Relaxed point defects in CaPtGa2 (Cmcm)

Each is one defect in a periodic cell, named by the atoms that it adds and removes. Nearby atoms may have rearranged, and its site needn't be the most stable one. Unless it was free, the lattice is the bulk crystal's, which may come from another functional.

One Ga vacancy (Ca12Ga23Pt12), relaxed in r2SCAN:
47
Lattice="0 10.2635 0 6.3876 -5.1318 -6.9842 -6.3876 5.1318 -6.9842" pbc="T T T"
Ca 0 0.8 -12.304
Pt 0 8.147 -12.172
Ga 0 3.573 -10.984
Ga 2.162 -1.443 -10.843
Ga -2.162 8.821 -10.843
Ga 2.12 1.431 -10.068
Ga 0 6.637 -10.063
Ga -2.12 11.694 -10.068
Ca 0 9.538 -8.752
Pt 0 2.157 -8.727
Pt 4.249 2.16 -8.739
Ca -2.112 4.392 -8.747
Ca 2.112 4.392 -8.747
Pt -2.124 7.311 -8.729
Pt 2.124 7.311 -8.729
Pt -4.249 12.423 -8.739
Ca 4.37 -0.766 -8.618
Ca -4.37 9.498 -8.618
Ga 2.135 1.467 -7.364
Ga -4.262 6.642 -7.365
Ga 0 6.627 -7.361
Ga 4.262 6.642 -7.365
Ga -2.135 11.731 -7.364
Ga 2.116 -1.465 -6.608
Ga -4.25 3.667 -6.6
Ga 0 3.653 -6.605
Ga 4.25 3.667 -6.6
Ga -2.116 8.799 -6.608
Pt -2.13 2.962 -5.252
Pt 2.13 2.962 -5.252
Pt 4.188 -2.2 -5.203
Ca 0 0.738 -5.243
Ca 4.297 0.723 -5.219
Ca -2.124 5.864 -5.224
Ca 2.124 5.864 -5.224
Pt -4.188 8.064 -5.203
Pt 0 8.108 -5.228
Ca -4.297 10.986 -5.219
Ga 2.119 -1.458 -3.87
Ga 0 3.62 -3.872
Ga -2.119 8.806 -3.87
Ga 2.162 1.525 -3.113
Ga 0 6.63 -3.096
Ga -2.162 11.788 -3.113
Pt 0 2.074 -1.757
Ca 0 9.557 -1.781
Ga 0 6.797 -0.37
